Relaxed surfaces of Ba2KLaPd4 (P21/m)

Miller indices refer to the conventional cell with roughly a = 9.3 Å, b = 4.3 Å, c = 12.4 Å, beta = 91.0°. A slab's termination, or an adsorbate's site, needn't be the most stable one. Unless it was free, the lattice is the bulk crystal's, which may come from another functional.

A (001) slab (4 Ba, 2 K, 2 La and 8 Pd atoms), relaxed in r2SCAN:
16
Lattice="4.2567 0 0 0 9.4265 0 0 0 24.9219" pbc="T T F"
K 1.064 6.134 7.761
Ba 1.064 1.306 8.012
Pd 3.192 3.737 9.035
Pd 3.192 8.497 9.066
Pd 3.192 1.458 10.506
Pd 3.192 5.966 10.687
La 1.064 3.819 11.102
Ba 1.064 8.316 11.258
Ba 3.192 1.41 13.664
La 3.192 5.907 13.82
Pd 1.064 3.76 14.234
Pd 1.064 8.268 14.416
Pd 1.064 1.229 15.856
Pd 1.064 5.989 15.887
Ba 3.192 8.42 16.909
K 3.192 3.593 17.161

A (10-1) slab (8 Ba, 4 K, 4 La and 16 Pd atoms), relaxed in r2SCAN with the first 12 atoms held:
32
Lattice="4.2567 0 0 0 14.8472 0 0 0 30.8741" pbc="T T F"
Pd 3.192 4.979 12.963
Pd 1.064 12.893 13.207
Pd 3.192 2.305 13.597
Pd 1.064 10.121 13.821
Ba 1.064 0.54 15.335
K 3.192 7.884 15.356
K 1.064 4.426 15.518
Ba 3.192 11.77 15.539
Pd 3.192 2.19 17.053
Pd 1.064 10.005 17.277
Pd 3.192 14.265 17.667
Pd 1.064 7.332 17.911
K 3.192 14.235 8.062
Ba 1.064 6.225 8.26
Pd 3.192 7.952 9.772
Pd 1.064 1.1 10.02
Pd 3.192 5.262 10.298
Pd 1.064 13.281 10.494
Ba 3.192 10.881 11.311
La 1.064 3.341 11.562
La 3.192 14.79 11.917
Ba 1.064 7.319 12.076
Ba 3.192 4.991 18.798
La 1.064 12.368 18.957
La 3.192 8.969 19.312
Ba 1.064 1.429 19.563
Pd 3.192 13.877 20.38
Pd 1.064 7.048 20.576
Pd 3.192 11.211 20.854
Pd 1.064 4.358 21.102
Ba 3.192 6.086 22.615
K 1.064 12.922 22.813
